Relaxed structures from a DFT study of a free-standing (100) film of 4 cation layers cut from polar orthorhombic (Pca21) Hf0.5Zr0.5O2; polar axis c, Hf and Zr in alternate planes, with 2 × (O replaced by 2 F) on each face per 26 Å² cell

They can include metastable forms, forms that only their symmetry keeps from distorting, and reference structures, such as a clean host or a free molecule. Many lattices were held, and may come from another functional. Learned potentials proposed many of the starting structures, and made any amorphous part.

A film (8 F, 4 Hf, 12 O and 4 Zr atoms), relaxed in r2SCAN+rVV10:
28
Lattice="5.0387 0 0 0 5.0614 0 0 0 25.7" pbc="T T F"
F 0.455 3.422 6.998
F 2.664 2.324 7.816
F 2.981 4.867 7.845
F 0.428 0.602 8.382
Zr 1.343 3.697 8.647
Hf 3.659 1.177 9.205
O 4.709 3.011 9.603
O 2.268 4.97 10.228
O 2.351 2.417 10.342
O 4.662 0.499 10.888
Zr 3.698 3.693 11.4
Hf 1.365 1.153 11.754
O 0.384 2.999 12.247
O 2.73 4.953 12.831
O 2.735 2.405 12.957
O 0.36 0.476 13.495
Zr 1.352 3.675 14.023
Hf 3.688 1.146 14.377
O 4.643 2.99 14.872
O 2.352 4.944 15.449
O 2.271 2.405 15.553
O 4.729 0.449 16.125
Zr 3.668 3.678 16.588
Hf 1.357 1.129 17.103
F 0.449 3.038 17.388
F 2.944 2.286 17.945
F 2.638 4.832 17.963
F 0.397 0.76 18.702
